Relaxed point defects in LaAsO4 (I41/a)

Each is one defect in a periodic cell, named by the atoms that it adds and removes. Nearby atoms may have rearranged, and its site needn't be the most stable one. Unless it was free, the lattice is the bulk crystal's, which may come from another functional.

One O vacancy (As10La10O39, charge +2), loosely relaxed in r2SCAN:
59
Lattice="7.7845 2.5948 -5.9405 -2.5948 7.7845 -5.9405 7.7845 2.5948 5.9405" pbc="T T T"
O 7.09 10.323 -9.484
O 5.813 7.839 -8.334
La 7.755 6.494 -7.433
As 5.189 9.119 -7.398
O 6.46 4.581 -6.499
O 3.921 8.446 -6.482
O 9.145 8.393 -6.518
O 6.487 9.748 -6.494
O 9.147 5.781 -5.364
O 1.234 7.138 -5.376
O 6.519 7.142 -5.351
O 9.107 10.967 -5.404
O 3.92 5.902 -5.302
O 11.67 12.26 -5.314
La 2.642 3.951 -4.454
La 7.865 9.002 -4.511
As 10.317 11.688 -4.462
La 7.763 3.899 -4.448
As 10.413 6.446 -4.447
As -0.017 6.453 -4.441
As 5.232 6.532 -4.419
La 2.616 9.06 -4.449
La 12.748 9.204 -4.348
O 4.462 2.585 -3.571
O 4.662 7.911 -3.564
O 0.705 5.225 -3.512
O 11.115 5.19 -3.535
O 5.865 5.255 -3.48
O 9.725 7.727 -3.538
O 10.882 10.437 -3.452
O 8.13 10.328 -2.491
O 1.844 2.575 -2.396
O 7.097 2.609 -2.359
O 3.296 5.206 -2.419
O 8.555 5.177 -2.409
O 2.003 7.751 -2.41
O 12.279 7.765 -2.359
O 7.066 7.636 -2.338
As 2.482 1.272 -1.512
La 5.082 3.792 -1.535
La 10.458 3.835 -1.519
As 2.623 6.459 -1.5
As 7.935 6.464 -1.532
As 13.002 6.483 -1.492
La 5.179 9.034 -1.397
La 10.364 9.154 -1.424
O 3.855 1.835 -0.677
O 1.228 0.612 -0.566
O 11.767 5.763 -0.566
O 3.923 7.092 -0.588
O 9.127 7.149 -0.564
O 6.779 5.612 -0.426
O 6.593 3.167 0.534
O 3.91 4.516 0.581
O 9.141 4.516 0.632
O 6.519 8.317 0.586
As 7.493 4.53 0.878
O 6.99 5.334 2.253
O 5.979 2.658 3.524

One O vacancy (As10La10O39, charge +1, atomic moments summing to 0.8 μB), loosely relaxed in r2SCAN:
59
Lattice="7.7845 2.5948 -5.9405 -2.5948 7.7845 -5.9405 7.7845 2.5948 5.9405" pbc="T T T"
O 7.072 10.323 -9.511
O 5.815 7.841 -8.354
La 7.744 6.489 -7.438
As 5.192 9.108 -7.398
O 6.446 4.591 -6.466
O 3.925 8.411 -6.502
O 9.156 8.367 -6.53
O 6.519 9.729 -6.528
O 9.143 5.771 -5.373
O 1.218 7.129 -5.391
O 6.497 7.161 -5.357
O 9.112 10.995 -5.428
O 3.922 5.887 -5.304
O 11.688 12.288 -5.333
La 2.609 3.945 -4.49
As -0.033 6.447 -4.458
As 10.411 6.433 -4.457
La 7.883 9.036 -4.533
As 10.333 11.706 -4.487
La 7.763 3.92 -4.437
As 5.227 6.527 -4.419
La 2.598 9.033 -4.434
La 12.764 9.123 -4.356
O 4.489 2.614 -3.599
O 9.795 7.786 -3.618
O 0.681 5.21 -3.534
O 11.119 5.188 -3.532
O 5.887 5.286 -3.455
O 4.625 7.869 -3.535
O 10.917 10.458 -3.49
O 8.594 5.279 -2.509
O 7.218 7.891 -2.464
O 8.219 10.439 -2.547
O 1.889 2.64 -2.375
O 3.299 5.228 -2.447
O 1.949 7.749 -2.401
O 7.112 2.633 -2.321
O 12.271 7.74 -2.338
As 7.883 6.555 -1.566
As 2.504 1.307 -1.52
La 5.074 3.802 -1.506
La 10.385 3.896 -1.517
As 2.615 6.465 -1.512
As 13.007 6.469 -1.468
La 10.34 9.15 -1.461
La 5.203 9.019 -1.413
O 9.237 7.172 -0.663
O 1.236 0.617 -0.612
O 3.857 1.847 -0.637
O 3.905 7.102 -0.589
O 11.777 5.745 -0.545
O 6.472 5.376 -0.162
O 3.92 4.461 0.566
O 9.05 4.551 0.627
O 6.517 8.295 0.564
O 6.715 2.942 0.722
As 7.407 4.445 0.978
O 6.995 5.224 2.416
O 5.978 2.629 3.571

One La vacancy (As10La9O40, charge -2, atomic moments summing to 0.9 μB), loosely relaxed in r2SCAN:
59
Lattice="7.7845 2.5948 -5.9405 -2.5948 7.7845 -5.9405 7.7845 2.5948 5.9405" pbc="T T T"
O 7.197 10.205 -9.318
O 5.886 7.707 -8.262
As 5.21 9.001 -7.38
La 7.791 6.301 -7.338
O 6.366 4.55 -6.606
O 3.946 8.303 -6.459
O 9.091 8.421 -6.533
O 6.456 9.698 -6.442
O 9.263 5.899 -5.548
O 11.499 12.262 -5.548
O 3.93 5.799 -5.342
O 6.472 7.142 -5.339
O 1.262 7.172 -5.342
O 9.011 10.987 -5.344
La 2.616 3.884 -4.475
As 10.423 6.502 -4.499
La 2.577 9.091 -4.478
As 10.337 11.66 -4.501
As 0.013 6.445 -4.424
As 5.178 6.526 -4.421
La 7.775 9.059 -4.446
O 4.533 2.577 -3.586
O 0.686 5.12 -3.581
O 11.038 5.205 -3.584
O 9.693 7.748 -3.58
O 4.503 7.854 -3.582
O 11.066 10.413 -3.582
O 5.888 10.435 -3.535
O 5.78 5.366 -3.374
O 1.978 2.561 -2.48
O 12.197 7.727 -2.467
O 8.562 10.43 -2.467
O 3.251 5.197 -2.391
O 1.936 7.771 -2.39
O 7.128 2.469 -2.319
O 8.447 5.312 -2.318
O 7.091 7.86 -2.319
La 5.375 3.896 -1.589
La 10.195 3.888 -1.58
As 2.674 1.314 -1.543
As 2.593 6.482 -1.492
As 12.898 6.466 -1.542
La 10.38 9.079 -1.492
As 7.766 6.564 -1.441
La 5.18 9.263 -1.394
O 1.422 0.633 -0.666
O 3.97 1.987 -0.664
O 11.602 5.792 -0.662
O 3.879 7.139 -0.592
O 6.519 5.869 -0.503
O 9.026 7.263 -0.515
O 6.546 3.192 0.551
O 3.964 4.578 0.598
O 9.024 4.592 0.555
O 6.501 8.424 0.602
As 7.784 3.891 1.479
La 5.197 6.505 1.495
O 7.084 5.13 2.405
O 5.806 2.624 3.46

One As vacancy (As9La10O40, charge -5), loosely relaxed in r2SCAN:
59
Lattice="7.7845 2.5948 -5.9405 -2.5948 7.7845 -5.9405 7.7845 2.5948 5.9405" pbc="T T T"
O 7.112 10.402 -9.539
O 5.877 7.895 -8.394
La 7.747 6.536 -7.489
As 5.166 9.112 -7.459
O 3.935 8.346 -6.568
O 6.431 9.766 -6.562
O 6.47 4.587 -6.464
O 9.084 8.43 -6.537
O 3.89 5.729 -5.424
O 1.298 7.24 -5.423
O 6.371 7.165 -5.391
O 9.251 10.898 -5.372
O 9.063 5.814 -5.314
O 11.697 12.346 -5.314
La 7.78 3.889 -4.458
As 5.132 6.421 -4.494
As 0.056 6.552 -4.49
La 2.749 9.295 -4.496
As 10.321 6.54 -4.422
La 7.575 9.229 -4.423
As 10.44 11.621 -4.423
O 5.859 5.166 -3.601
O 4.508 2.48 -3.523
O 11.061 5.301 -3.521
O 0.779 5.362 -3.543
O 4.408 7.606 -3.541
O 9.629 7.783 -3.493
O 11.129 10.378 -3.491
O 5.93 9.981 -3.343
O 7.087 2.575 -2.452
O 8.479 5.204 -2.451
O 7.097 7.672 -2.458
O 1.907 2.538 -2.352
O 3.24 5.184 -2.376
O 1.947 7.78 -2.378
O 12.245 7.739 -2.346
O 8.51 10.421 -2.345
As 2.564 1.277 -1.451
As 2.595 6.484 -1.487
As 7.804 6.453 -1.522
As 13.006 6.505 -1.454
La 5.22 9.028 -1.546
La 10.382 9.081 -1.488
La 5.143 3.858 -1.427
La 10.429 3.925 -1.424
O 6.542 5.801 -0.62
O 3.892 7.13 -0.595
O 9.037 7.215 -0.629
O 1.314 0.601 -0.523
O 3.783 1.986 -0.517
O 11.788 5.798 -0.518
O 6.109 3.137 0.353
O 9.47 4.637 0.363
O 6.603 8.403 0.549
O 3.728 4.667 0.572
La 10.227 6.271 1.443
La 5.402 6.343 1.527
O 7.039 5.58 2.603
O 5.878 2.649 3.587

One As vacancy (As9La10O40, charge -4, atomic moments summing to 0.9 μB), loosely relaxed in r2SCAN:
59
Lattice="7.7845 2.5948 -5.9405 -2.5948 7.7845 -5.9405 7.7845 2.5948 5.9405" pbc="T T T"
O 7.114 10.398 -9.528
O 5.877 7.867 -8.387
La 7.765 6.529 -7.474
As 5.174 9.101 -7.46
O 3.934 8.36 -6.56
O 6.44 9.762 -6.566
O 6.463 4.585 -6.475
O 9.08 8.43 -6.538
O 3.899 5.736 -5.423
O 1.293 7.234 -5.417
O 6.384 7.167 -5.386
O 9.249 10.902 -5.384
O 9.063 5.813 -5.321
O 11.693 12.347 -5.327
La 2.471 3.733 -4.465
La 7.781 3.889 -4.458
As 5.142 6.427 -4.489
As 0.047 6.547 -4.485
La 2.73 9.252 -4.479
As 10.322 6.532 -4.427
La 7.611 9.216 -4.434
As 10.436 11.628 -4.431
O 5.862 5.169 -3.594
O 4.507 2.491 -3.532
O 11.059 5.29 -3.526
O 0.775 5.359 -3.534
O 4.411 7.61 -3.537
O 9.631 7.775 -3.494
O 11.124 10.383 -3.499
O 5.904 10.003 -3.385
O 1.906 2.547 -2.352
O 7.089 2.567 -2.447
O 3.241 5.183 -2.375
O 8.48 5.204 -2.435
O 7.098 7.691 -2.444
O 12.263 7.745 -2.36
O 1.945 7.786 -2.372
O 8.502 10.424 -2.356
La 5.217 9.043 -1.551
As 2.571 1.284 -1.454
As 2.595 6.484 -1.487
As 7.8 6.46 -1.516
As 12.993 6.499 -1.457
La 10.377 9.081 -1.489
La 5.151 3.867 -1.429
La 10.42 3.911 -1.432
O 6.539 5.799 -0.613
O 3.898 7.131 -0.603
O 9.041 7.196 -0.61
O 1.319 0.603 -0.53
O 3.801 1.987 -0.526
O 11.758 5.8 -0.53
O 6.129 3.163 0.395
O 9.45 4.598 0.429
O 3.727 4.666 0.567
O 6.591 8.401 0.556
La 5.345 6.366 1.493
O 7.071 5.552 2.549
O 5.868 2.642 3.584

One interstitial O atom (As10La10O41, charge -2), loosely relaxed in r2SCAN:
61
Lattice="7.7845 2.5948 -5.9405 -2.5948 7.7845 -5.9405 7.7845 2.5948 5.9405" pbc="T T T"
O 7.129 10.315 -9.512
O 5.888 7.849 -8.255
La 7.934 6.605 -7.358
As 5.125 9.087 -7.362
O 8.455 9.123 -7.216
O 6.485 4.607 -6.454
O 3.841 8.375 -6.497
O 6.25 9.85 -6.362
O 9.687 7.81 -5.855
O 3.937 5.779 -5.376
O 1.273 7.14 -5.36
O 6.513 7.126 -5.376
O 11.632 12.329 -5.366
O 9.1 5.567 -5.296
O 9.152 10.961 -5.314
As 10.349 6.545 -4.559
La 2.59 3.876 -4.451
As -0.027 6.446 -4.508
As 5.206 6.481 -4.487
La 7.844 9.032 -4.5
La 7.788 3.854 -4.439
La 2.517 9.197 -4.418
As 10.401 11.66 -4.402
O 0.603 5.105 -3.678
O 4.57 7.791 -3.64
O 4.513 2.566 -3.527
O 5.821 5.217 -3.521
O 10.987 5.216 -3.55
O 5.915 10.378 -3.512
O 11.09 10.394 -3.5
O 9.699 7.643 -3.381
O 1.91 2.527 -2.398
O 7.031 2.53 -2.392
O 7.094 7.716 -2.398
O 8.495 10.387 -2.428
O 8.411 5.124 -2.34
O 3.082 5.221 -2.33
O 12.333 7.838 -2.312
O 2.332 8.014 -2.264
As 2.564 1.234 -1.502
La 10.454 3.769 -1.509
As 7.785 6.449 -1.489
La 5.037 8.96 -1.524
La 10.359 9.05 -1.476
La 5.146 3.936 -1.436
As 13.007 6.541 -1.445
As 2.438 6.486 -1.318
O 1.31 0.501 -0.622
O 3.819 1.953 -0.597
O 6.508 5.808 -0.553
O 11.745 5.801 -0.567
O 9.031 7.14 -0.553
O 3.86 7.014 -0.45
O 6.452 8.407 0.545
O 6.577 3.2 0.575
O 9.123 4.556 0.617
O 4.164 4.363 0.794
As 7.839 3.86 1.508
La 5.252 6.444 1.551
O 7.158 5.14 2.412
O 5.934 2.76 3.516

One interstitial O atom (As10La10O41, charge -1, atomic moments summing to 0.9 μB), loosely relaxed in r2SCAN:
61
Lattice="7.7845 2.5948 -5.9405 -2.5948 7.7845 -5.9405 7.7845 2.5948 5.9405" pbc="T T T"
O 7.129 10.289 -9.479
O 5.872 7.834 -8.282
La 7.872 6.534 -7.428
As 5.131 9.082 -7.383
O 8.456 8.951 -7.283
O 6.473 4.594 -6.469
O 3.857 8.371 -6.506
O 6.247 9.845 -6.369
O 9.704 8.258 -5.822
O 3.937 5.785 -5.369
O 1.279 7.136 -5.351
O 6.521 7.119 -5.378
O 11.629 12.339 -5.354
O 9.152 5.72 -5.318
O 9.113 10.987 -5.333
La 2.601 3.864 -4.457
As -0.02 6.438 -4.5
As 5.22 6.47 -4.484
La 7.789 3.86 -4.44
As 10.396 6.423 -4.378
La 7.796 9.044 -4.442
La 2.597 9.108 -4.431
As 10.382 11.659 -4.419
O 0.607 5.084 -3.694
O 4.579 7.774 -3.619
O 4.502 2.546 -3.513
O 11.04 5.12 -3.475
O 5.837 5.201 -3.527
O 5.887 10.396 -3.521
O 11.055 10.372 -3.532
O 9.689 7.609 -3.378
O 1.919 2.527 -2.39
O 7.04 2.532 -2.405
O 8.451 5.143 -2.369
O 7.104 7.708 -2.391
O 8.467 10.373 -2.39
O 3.096 5.185 -2.305
O 12.316 7.793 -2.348
O 2.241 7.981 -2.279
As 2.583 1.256 -1.476
La 10.413 3.762 -1.456
As 7.802 6.443 -1.484
As 12.996 6.512 -1.456
La 5.102 9.014 -1.509
La 10.379 9.051 -1.471
La 5.142 3.92 -1.448
As 2.522 6.512 -1.36
O 1.32 0.566 -0.569
O 3.849 1.949 -0.571
O 11.733 5.789 -0.568
O 3.983 7.069 -0.574
O 9.051 7.141 -0.561
O 6.544 5.774 -0.549
O 6.465 8.414 0.536
O 6.513 3.221 0.596
O 9.081 4.565 0.608
O 3.997 4.423 0.752
As 7.801 3.874 1.502
La 5.222 6.471 1.511
O 7.129 5.147 2.421
O 5.927 2.722 3.519

One interstitial O atom (As10La10O41, charge -3, atomic moments summing to 0.8 μB), loosely relaxed in r2SCAN:
61
Lattice="7.7845 2.5948 -5.9405 -2.5948 7.7845 -5.9405 7.7845 2.5948 5.9405" pbc="T T T"
O 7.107 10.322 -9.529
O 5.869 7.87 -8.266
As 5.105 9.097 -7.365
La 7.96 6.642 -7.343
O 8.375 9.051 -7.251
O 3.831 8.366 -6.503
O 6.475 4.61 -6.444
O 6.202 9.87 -6.344
O 9.525 7.702 -5.705
O 3.935 5.772 -5.373
O 6.503 7.118 -5.37
O 1.279 7.157 -5.362
O 11.616 12.32 -5.374
O 9.136 5.433 -5.261
O 9.137 10.968 -5.323
As -0.018 6.46 -4.511
As 5.194 6.487 -4.482
As 10.298 6.531 -4.514
La 7.85 9.009 -4.511
La 7.743 3.833 -4.437
La 2.59 3.885 -4.443
La 2.518 9.229 -4.426
As 10.385 11.664 -4.407
O 0.596 5.104 -3.701
O 4.555 7.807 -3.658
O 4.5 2.566 -3.53
O 5.805 5.233 -3.503
O 11.014 5.224 -3.518
O 5.922 10.388 -3.533
O 11.074 10.379 -3.531
O 9.689 7.597 -3.278
O 1.913 2.523 -2.398
O 6.993 2.539 -2.383
O 8.448 5.124 -2.365
O 7.095 7.683 -2.384
O 8.502 10.389 -2.432
O 3.037 5.216 -2.318
O 12.344 7.85 -2.312
O 2.258 8.057 -2.346
As 2.573 1.236 -1.503
La 10.443 3.746 -1.522
As 7.829 6.434 -1.484
La 5.081 8.974 -1.535
La 10.367 9.038 -1.476
La 5.08 4.028 -1.415
As 13.007 6.547 -1.448
As 2.441 6.573 -1.3
O 1.329 0.489 -0.629
O 3.833 1.963 -0.612
O 11.749 5.799 -0.57
O 4.229 7.02 -0.59
O 6.629 5.729 -0.508
O 9.058 7.142 -0.542
O 6.479 8.415 0.529
O 6.554 3.225 0.587
O 9.137 4.558 0.616
O 4.087 4.393 0.788
As 7.841 3.869 1.498
La 5.279 6.465 1.514
O 7.18 5.15 2.409
O 5.95 2.783 3.51

One interstitial La atom (As10La11O40, charge +3), loosely relaxed in r2SCAN:
61
Lattice="7.7845 2.5948 -5.9405 -2.5948 7.7845 -5.9405 7.7845 2.5948 5.9405" pbc="T T T"
O 7.181 10.368 -9.514
O 5.885 7.857 -8.43
La 7.746 6.513 -7.577
As 5.17 9.068 -7.49
O 3.897 8.376 -6.596
O 6.428 9.822 -6.634
O 6.514 4.55 -6.497
O 9.069 8.414 -6.457
O 6.209 7.207 -5.608
O 9.197 11.196 -5.509
O 9.293 5.728 -5.395
O 3.71 5.786 -5.412
O 1.258 7.188 -5.447
O 11.72 12.261 -5.398
La 7.838 3.556 -4.556
As 10.658 6.435 -4.585
As 4.99 6.472 -4.617
La 7.651 9.84 -4.649
As 0.059 6.48 -4.475
La 2.648 9.016 -4.498
As 10.426 11.716 -4.455
La 2.633 3.814 -4.371
La 7.793 6.813 -3.983
O 5.896 5.306 -3.716
O 4.594 2.621 -3.572
O 11.196 5.194 -3.592
O 4.574 7.738 -3.579
O 9.925 7.682 -3.641
O 10.951 10.398 -3.553
O 0.747 5.248 -3.531
O 5.715 10.419 -3.49
O 7.089 2.521 -2.506
O 8.438 10.507 -2.473
O 1.881 2.566 -2.366
O 3.29 5.197 -2.373
O 1.939 7.723 -2.412
O 12.357 7.827 -2.37
O 8.362 5.305 -2.228
O 7.264 7.828 -2.013
La 10.481 3.988 -1.624
La 5.255 3.886 -1.542
As 2.573 6.454 -1.462
As 13.003 6.52 -1.488
La 5.119 9.047 -1.518
La 10.309 9.063 -1.534
As 2.587 1.323 -1.45
As 7.794 6.479 -1.062
O 1.348 0.555 -0.578
O 3.862 2.017 -0.563
O 11.706 5.873 -0.601
O 3.848 7.149 -0.571
O 6.491 5.731 -0.353
O 9.148 7.097 -0.323
O 4.046 4.583 0.45
O 6.505 3.157 0.516
O 6.552 8.382 0.596
O 9.123 4.369 0.667
As 7.674 3.895 1.484
La 5.098 6.569 1.521
O 7.081 5.22 2.335
O 5.854 2.636 3.537

One interstitial La atom (As10La11O40, charge +2, atomic moments summing to 0.8 μB), loosely relaxed in r2SCAN:
61
Lattice="7.7845 2.5948 -5.9405 -2.5948 7.7845 -5.9405 7.7845 2.5948 5.9405" pbc="T T T"
O 7.204 10.45 -9.462
O 5.884 7.801 -8.365
La 7.792 6.508 -7.523
As 5.181 9.066 -7.486
O 6.538 4.579 -6.584
O 9.056 8.429 -6.574
O 6.43 9.842 -6.627
O 3.942 8.395 -6.532
O 3.792 5.828 -5.527
O 6.42 7.208 -5.451
O 9.15 11.12 -5.495
O 11.666 12.268 -5.467
O 9.13 5.782 -5.378
O 1.255 7.159 -5.427
La 7.852 3.485 -4.66
As 5.056 6.478 -4.68
La 7.727 9.582 -4.691
As 10.517 6.504 -4.642
La 2.616 9.088 -4.497
As 10.4 11.689 -4.496
La 2.715 3.87 -4.407
As 0.051 6.537 -4.403
O 5.817 5.175 -3.819
O 9.766 7.798 -3.766
O 4.59 2.582 -3.579
O 0.739 5.231 -3.572
O 11.039 5.294 -3.584
O 4.619 7.686 -3.578
O 10.995 10.402 -3.584
La 7.744 6.559 -3.519
O 5.762 10.319 -3.521
O 7.1 2.472 -2.552
O 8.466 10.533 -2.555
O 1.911 7.77 -2.492
O 1.913 2.609 -2.391
O 3.33 5.269 -2.416
O 12.269 7.734 -2.425
O 8.087 5.106 -1.838
O 7.556 7.946 -1.767
La 5.322 3.936 -1.55
La 10.238 9.056 -1.554
As 2.614 1.333 -1.525
La 10.394 4.098 -1.528
As 2.555 6.511 -1.537
As 13.039 6.492 -1.541
La 5.2 8.919 -1.506
O 1.37 0.557 -0.659
O 6.033 6.129 -0.709
O 3.865 1.999 -0.585
As 7.8 6.503 -0.638
O 9.564 6.87 -0.638
O 11.9 5.76 -0.529
O 3.695 7.249 -0.53
O 3.96 4.58 0.406
O 6.545 3.266 0.504
O 9.187 4.385 0.748
O 6.449 8.535 0.734
As 7.755 3.863 1.534
La 5.09 6.52 1.51
O 7.097 5.198 2.338
O 5.906 2.636 3.453

One interstitial As atom (As11La10O40, charge +5), loosely relaxed in r2SCAN:
61
Lattice="7.7845 2.5948 -5.9405 -2.5948 7.7845 -5.9405 7.7845 2.5948 5.9405" pbc="T T T"
O 7.125 10.438 -9.498
O 5.848 7.728 -8.385
As 5.227 9.05 -7.511
La 7.775 6.468 -7.303
O 9.298 8.45 -6.671
O 6.524 9.689 -6.633
O 6.411 4.588 -6.465
O 3.934 8.512 -6.538
O 3.877 5.647 -5.369
O 9.067 5.8 -5.396
O 1.36 7.306 -5.374
As 10.371 8.962 -5.361
O 9.317 10.605 -5.394
O 11.699 12.266 -5.361
O 6.242 7.229 -5.222
La 2.527 3.748 -4.467
La 7.778 3.858 -4.507
La 2.645 9.235 -4.462
As 10.435 11.624 -4.488
As 5.091 6.303 -4.393
As 0.136 6.629 -4.428
La 7.338 9.228 -4.401
As 10.085 6.41 -4.213
O 9.468 8.095 -3.907
O 11.142 10.049 -3.949
O 4.478 2.343 -3.524
O 5.909 5.1 -3.522
O 11.14 5.317 -3.518
O 5.488 10.289 -3.537
O 1.05 5.597 -3.323
O 4.164 7.342 -3.302
O 8.746 5.7 -2.781
O 7.137 2.535 -2.484
O 3.34 4.958 -2.476
O 12.214 7.696 -2.357
O 7.01 7.886 -2.391
O 1.91 7.97 -2.42
O 8.49 10.433 -2.404
O 1.891 2.519 -2.342
As 2.616 6.455 -2.196
La 10.362 3.89 -1.551
As 7.854 6.654 -1.601
La 5.237 3.823 -1.529
As 2.625 1.291 -1.431
As 12.909 6.465 -1.4
La 5.136 9.105 -1.394
La 10.431 9.159 -1.399
O 6.762 5.71 -0.732
O 3.722 6.96 -0.668
O 9.129 7.213 -0.631
O 1.359 0.547 -0.541
O 3.862 2.054 -0.526
O 11.737 5.631 -0.451
O 6.31 3.594 0.72
O 9.194 4.236 0.666
O 6.764 8.293 0.689
O 3.546 4.846 0.757
As 7.766 3.924 1.525
La 5.589 6.36 1.496
O 7.445 5.35 2.392
O 5.852 2.646 3.622

One interstitial As atom (As11La10O40, charge +3), loosely relaxed in r2SCAN:
61
Lattice="7.7845 2.5948 -5.9405 -2.5948 7.7845 -5.9405 7.7845 2.5948 5.9405" pbc="T T T"
O 7.067 10.403 -9.473
O 5.998 7.782 -8.271
As 5.223 9.031 -7.384
La 7.817 6.42 -7.315
O 9.314 8.534 -6.771
O 6.436 4.545 -6.464
O 6.498 9.696 -6.467
O 3.973 8.369 -6.443
As 10.502 9.118 -5.585
O 3.905 5.6 -5.473
O 1.285 7.298 -5.421
O 9.043 5.821 -5.337
O 6.307 7.183 -5.265
O 9.332 10.818 -5.299
O 11.729 12.22 -5.287
La 2.563 3.724 -4.527
As 5.08 6.313 -4.489
La 2.603 9.229 -4.521
La 7.76 3.878 -4.408
As 10.298 6.447 -4.385
As 0.079 6.631 -4.445
La 7.54 9.073 -4.323
As 10.479 11.672 -4.275
O 9.591 7.774 -3.568
O 4.504 2.556 -3.518
O 5.856 5.154 -3.533
O 11.035 5.236 -3.498
O 4.099 7.377 -3.503
O 5.69 10.296 -3.507
O 1.034 5.577 -3.4
O 11.193 10.477 -3.309
O 3.305 4.965 -2.584
O 1.816 7.969 -2.578
O 1.858 2.501 -2.375
O 8.398 5.238 -2.372
As 2.576 6.475 -2.373
O 12.293 7.708 -2.392
O 8.433 10.411 -2.409
O 7.139 2.528 -2.34
O 6.979 7.763 -2.347
La 5.22 3.902 -1.49
La 10.31 3.872 -1.503
As 7.718 6.502 -1.454
As 2.594 1.284 -1.45
As 12.953 6.45 -1.446
La 5.167 9.134 -1.383
La 10.358 9.071 -1.445
O 3.73 7.035 -1.026
O 3.851 2.031 -0.578
O 11.721 5.67 -0.562
O 9.011 7.142 -0.551
O 1.349 0.579 -0.509
O 6.461 5.848 -0.512
O 3.715 4.598 0.545
O 6.453 3.369 0.628
O 9.126 4.369 0.645
O 6.681 8.319 0.702
As 7.778 3.876 1.541
La 5.41 6.477 1.673
O 7.27 5.241 2.432
O 5.905 2.645 3.56

One interstitial As atom (As11La10O40, charge +4, atomic moments summing to 0.9 μB), loosely relaxed in r2SCAN:
61
Lattice="7.7845 2.5948 -5.9405 -2.5948 7.7845 -5.9405 7.7845 2.5948 5.9405" pbc="T T T"
O 7.1 10.426 -9.47
O 5.996 7.768 -8.287
As 5.217 9.019 -7.418
La 7.8 6.403 -7.31
O 9.253 8.513 -6.755
O 6.42 4.562 -6.453
O 3.94 8.379 -6.492
O 6.453 9.724 -6.489
As 10.396 9.063 -5.553
O 3.877 5.61 -5.431
O 1.309 7.32 -5.416
O 9.042 5.826 -5.337
O 9.373 10.727 -5.324
O 11.718 12.266 -5.316
O 6.263 7.201 -5.241
La 2.557 3.72 -4.5
As 5.073 6.293 -4.457
La 2.626 9.221 -4.499
La 7.775 3.872 -4.429
As 10.27 6.459 -4.381
As 0.105 6.649 -4.442
La 7.471 9.1 -4.331
As 10.508 11.659 -4.316
O 9.574 7.866 -3.663
O 4.482 2.467 -3.508
O 5.857 5.117 -3.531
O 11.076 5.301 -3.505
O 5.641 10.287 -3.507
O 11.213 10.317 -3.524
O 1.068 5.601 -3.391
O 4.101 7.341 -3.415
O 3.308 4.957 -2.517
O 1.854 7.981 -2.514
O 1.867 2.505 -2.362
O 7.101 2.465 -2.424
O 8.443 5.278 -2.425
As 2.589 6.473 -2.351
O 12.285 7.7 -2.39
O 6.991 7.774 -2.358
O 8.466 10.429 -2.392
La 5.24 3.877 -1.51
La 10.314 3.888 -1.511
As 7.742 6.513 -1.48
As 2.611 1.296 -1.432
As 12.945 6.448 -1.433
La 5.169 9.128 -1.365
La 10.373 9.067 -1.439
O 3.716 7.019 -0.871
O 9.033 7.143 -0.568
O 1.357 0.578 -0.511
O 3.832 2.085 -0.529
O 11.724 5.658 -0.532
O 6.499 5.828 -0.546
O 6.419 3.409 0.646
O 3.635 4.76 0.555
O 9.151 4.334 0.659
O 6.71 8.328 0.708
As 7.778 3.877 1.536
La 5.482 6.453 1.628
O 7.314 5.254 2.425
O 5.902 2.642 3.578

One interstitial As atom (As11La10O40, charge +2, atomic moments summing to 0.8 μB), loosely relaxed in r2SCAN:
61
Lattice="7.7845 2.5948 -5.9405 -2.5948 7.7845 -5.9405 7.7845 2.5948 5.9405" pbc="T T T"
O 7.058 10.357 -9.472
O 5.951 7.778 -8.271
La 7.851 6.462 -7.354
As 5.204 9.04 -7.393
O 9.255 8.552 -6.754
O 6.44 4.575 -6.459
O 6.467 9.712 -6.466
O 3.955 8.381 -6.448
As 10.476 9.121 -5.635
O 3.913 5.692 -5.398
O 1.268 7.218 -5.362
O 9.072 5.819 -5.347
O 6.411 7.166 -5.324
O 9.316 10.839 -5.305
O 11.701 12.251 -5.309
La 2.575 3.755 -4.496
As 5.16 6.386 -4.484
As 0.004 6.542 -4.453
La 2.579 9.2 -4.492
La 7.773 3.878 -4.428
As 10.307 6.452 -4.374
La 7.56 9.07 -4.337
As 10.473 11.677 -4.288
O 4.498 2.547 -3.508
O 5.877 5.182 -3.531
O 11.035 5.231 -3.494
O 0.77 5.351 -3.463
O 4.363 7.575 -3.513
O 9.592 7.755 -3.533
O 5.739 10.318 -3.499
O 11.185 10.476 -3.329
O 3.283 4.833 -2.459
As 2.616 6.489 -2.466
O 1.849 8.101 -2.459
O 1.838 2.454 -2.401
O 7.125 2.53 -2.361
O 8.418 5.237 -2.383
O 12.281 7.73 -2.376
O 7.014 7.757 -2.353
O 8.441 10.386 -2.394
As 2.583 1.265 -1.454
La 5.218 3.894 -1.485
La 10.32 3.868 -1.496
As 7.739 6.495 -1.459
As 12.967 6.474 -1.442
La 5.147 9.102 -1.42
La 10.363 9.074 -1.431
O 3.76 7.001 -1.029
O 3.842 1.997 -0.573
O 11.728 5.712 -0.554
O 1.338 0.566 -0.515
O 6.491 5.827 -0.513
O 9.018 7.145 -0.547
O 6.463 3.33 0.638
O 3.74 4.596 0.576
O 6.559 8.351 0.622
O 9.115 4.404 0.651
As 7.779 3.873 1.545
La 5.395 6.467 1.659
O 7.223 5.211 2.442
O 5.927 2.695 3.542
